Relaxed surfaces of HfMnP (Pnma)

Miller indices refer to the conventional cell with roughly a = 6.3 Å, b = 3.6 Å, c = 7.4 Å. A slab's termination, or an adsorbate's site, needn't be the most stable one. Unless it was free, the lattice is the bulk crystal's, which may come from another functional.

A (210) slab (20 Hf, 20 Mn and 20 P atoms, net moment 48.5 μB), relaxed in r2SCAN:
60
Lattice="7.5127 0 0 0 9.5939 0 0 0 25.8462" pbc="T T F"
P 4.714 0.425 7.45
P 6.555 5.222 7.45
Hf 6.114 2.686 7.834
Hf 5.155 7.483 7.834
Mn 4.208 4.741 8.092
Mn 7.061 9.538 8.092
Mn 3.304 2.262 8.156
Mn 0.452 7.059 8.156
P 0.966 1.761 8.6
Hf 1.34 4.335 8.618
P 2.79 6.558 8.6
Hf 2.416 9.132 8.618
P 4.728 3.141 9.93
P 6.541 7.938 9.93
Hf 5.062 0.53 10.135
Hf 6.207 5.327 10.135
Mn 7.065 2.57 10.47
Mn 4.204 7.367 10.47
Mn 0.474 0.125 10.581
Mn 3.282 4.922 10.581
Hf 2.406 2.158 10.952
Hf 1.351 6.955 10.952
P 0.964 4.359 11.19
P 2.792 9.156 11.19
P 6.531 1.005 12.271
P 4.738 5.802 12.271
Hf 5.066 3.199 12.522
Hf 6.203 7.996 12.522
Mn 4.202 0.457 12.881
Mn 7.067 5.254 12.881
Mn 0.446 2.779 12.965
Mn 3.311 7.576 12.965
Hf 1.309 0.038 13.324
Hf 2.447 4.835 13.324
P 2.774 2.232 13.575
P 0.982 7.029 13.575
P 6.548 3.674 14.656
P 4.721 8.471 14.656
Hf 6.162 1.079 14.894
Hf 5.107 5.876 14.894
Mn 4.231 3.112 15.266
Mn 7.038 7.909 15.266
Mn 3.309 0.667 15.376
Mn 0.447 5.464 15.376
Hf 1.305 2.707 15.711
Hf 2.451 7.504 15.711
P 0.972 0.095 15.916
P 2.784 4.892 15.916
P 4.722 1.476 17.246
Hf 6.173 3.698 17.228
P 6.547 6.273 17.246
Hf 5.096 8.495 17.228
Mn 7.06 0.975 17.69
Mn 4.209 5.772 17.69
Mn 3.305 3.293 17.754
Mn 0.452 8.09 17.754
Hf 2.357 0.551 18.012
Hf 1.399 5.347 18.012
P 0.958 2.812 18.396
P 2.798 7.609 18.396

A (112) slab (20 Hf, 20 Mn and 20 P atoms, net moment 47.7 μB), relaxed in r2SCAN:
60
Lattice="7.3147 0 0 3.5123 9.7717 0 0 0 25.8818" pbc="T T F"
P 1.786 4.712 7.538
P 6.18 7.113 7.475
Mn 7.672 8.904 7.516
Hf 3.762 6.326 7.895
Mn 1.372 2.366 7.994
Hf 6.056 1.375 8.102
Mn 3.865 3.505 8.139
Hf 6.544 4.538 8.268
P 3.458 1.207 8.504
Hf 4.969 9.263 8.514
P 9.784 8.56 8.569
Mn 8.309 6.699 8.764
Mn 5.972 7.01 9.906
P 7.312 2.722 10.005
P 4.546 5.096 9.981
Hf 1.992 4.441 10.204
Hf 7.809 9.178 10.362
Mn 6.979 0.4 10.498
Mn 2.088 1.557 10.537
Hf 4.767 2.542 10.68
Hf 3.244 7.319 10.854
P 8.036 6.655 11.132
P 5.259 9.041 11.095
Mn 6.595 4.76 11.171
Mn 4.221 5.003 12.312
P 5.569 0.714 12.391
P 2.783 3.116 12.352
Hf 7.558 2.444 12.615
Hf 6.043 7.192 12.789
Mn 8.756 8.2 12.933
Mn 3.827 9.345 12.949
Hf 3.028 0.582 13.092
Hf 8.827 5.33 13.266
P 6.288 4.658 13.529
P 3.501 7.06 13.491
Mn 4.85 2.771 13.569
P 1.035 1.118 14.749
Mn 2.476 3.014 14.711
P 7.324 8.504 14.787
Hf 5.827 0.454 15.028
Hf 4.304 5.231 15.202
Mn 6.983 6.217 15.345
Mn 9.407 7.374 15.384
Hf 4.774 8.367 15.52
Hf 7.079 3.333 15.678
P 4.525 2.677 15.901
P 9.073 5.051 15.877
Mn 3.099 0.764 15.976
Mn 0.762 1.075 17.118
P 10.114 8.985 17.313
P 5.613 6.567 17.377
Hf 7.614 8.282 17.368
Hf 2.527 3.236 17.614
Mn 5.206 4.269 17.743
Hf 3.015 6.399 17.78
Mn 7.699 5.408 17.887
Hf 5.309 1.447 17.987
P 7.285 3.062 18.344
P 2.891 0.661 18.407
Mn 4.911 8.642 18.366

A (101) slab (12 Hf, 12 Mn and 12 P atoms, net moment 28.1 μB), relaxed in r2SCAN:
36
Lattice="3.5841 0 0 0 9.8539 0 0 0 28.2851" pbc="T T F"
P 0.896 0.515 7.412
Hf 2.688 2.417 7.66
Hf 0.896 7.805 7.892
Mn 2.688 5.564 8.19
P 0.896 3.972 8.684
Mn 2.688 9.734 8.9
Mn 0.896 1.7 9.662
P 2.688 7.453 9.786
Mn 0.896 5.936 10.203
Hf 2.688 3.733 10.665
Hf 0.896 8.933 11.036
P 2.688 1.028 11.077
P 0.896 4.699 12.357
Hf 2.688 6.652 12.375
Hf 0.896 2.017 12.735
Mn 2.688 9.644 13.207
P 0.896 8.138 13.615
Mn 2.688 4.023 13.77
Mn 0.896 5.831 14.515
P 2.688 1.716 14.67
Mn 0.896 0.209 15.078
Hf 2.688 7.837 15.55
Hf 0.896 3.202 15.91
P 2.688 5.155 15.928
Hf 2.688 0.921 17.249
P 0.896 8.826 17.209
Hf 0.896 6.121 17.62
Mn 2.688 3.918 18.082
P 0.896 2.401 18.499
Mn 2.688 8.154 18.623
Mn 0.896 0.12 19.386
P 2.688 5.882 19.601
Mn 0.896 4.29 20.095
Hf 2.688 2.049 20.393
Hf 0.896 7.437 20.625
P 2.688 9.339 20.873

A (013) slab (24 Hf, 24 Mn and 24 P atoms, net moment 58.9 μB), relaxed in r2SCAN:
72
Lattice="6.3765 0 0 0 13.1169 0 0 0 26.1904" pbc="T T F"
Hf 0.228 0.778 7.614
P 1.546 3.087 7.634
Hf 2.961 7.336 7.614
P 1.642 9.645 7.634
Mn 0.888 5.357 7.804
Mn 2.3 11.915 7.804
Mn 5.487 3.328 8.021
Mn 4.078 9.887 8.021
P 4.879 5.704 8.166
P 4.686 12.262 8.166
Hf 3.375 1.409 8.422
Hf 6.19 7.967 8.422
Hf 2.982 4.393 9.471
Hf 0.206 10.952 9.471
P 1.516 0.155 9.761
P 1.672 6.713 9.761
Mn 0.857 2.446 9.904
Mn 2.331 9.004 9.904
Mn 5.517 0.472 10.155
Mn 4.048 7.031 10.155
P 4.842 2.747 10.303
P 4.723 9.305 10.303
Hf 6.132 5.049 10.466
Hf 3.433 11.607 10.466
Hf 2.959 1.477 11.612
Hf 0.229 8.035 11.612
P 1.689 3.794 11.773
P 1.499 10.353 11.773
Mn 2.327 6.074 11.922
Mn 0.861 12.632 11.922
Mn 4.046 4.094 12.213
Mn 5.518 10.653 12.213
P 4.697 6.38 12.348
P 4.867 12.939 12.348
Hf 6.148 2.137 12.537
Hf 3.416 8.695 12.537
Hf 0.228 5.104 13.653
Hf 2.96 11.662 13.653
P 1.679 0.861 13.843
P 1.509 7.419 13.843
Mn 2.33 3.147 13.978
Mn 0.858 9.705 13.978
Mn 4.049 1.167 14.268
Mn 5.516 7.726 14.268
P 4.687 3.447 14.417
P 4.877 10.005 14.417
Hf 3.418 5.764 14.578
Hf 6.147 12.322 14.578
Hf 0.244 2.192 15.724
Hf 2.944 8.751 15.724
P 1.535 4.494 15.887
P 1.654 11.053 15.887
Mn 2.328 0.21 16.036
Mn 0.86 6.768 16.036
Mn 5.519 4.795 16.286
Mn 4.045 11.353 16.286
P 4.704 0.528 16.429
P 4.86 7.086 16.429
Hf 3.394 2.847 16.72
Hf 6.17 9.406 16.72
Hf 3.002 5.832 17.768
Hf 0.186 12.39 17.768
P 1.497 1.537 18.025
P 1.691 8.096 18.025
Mn 0.89 3.912 18.17
Mn 2.298 10.471 18.17
Mn 5.488 1.884 18.387
Mn 4.077 8.442 18.387
P 4.831 4.154 18.556
Hf 6.149 6.463 18.576
P 4.734 10.713 18.556
Hf 3.416 13.022 18.576
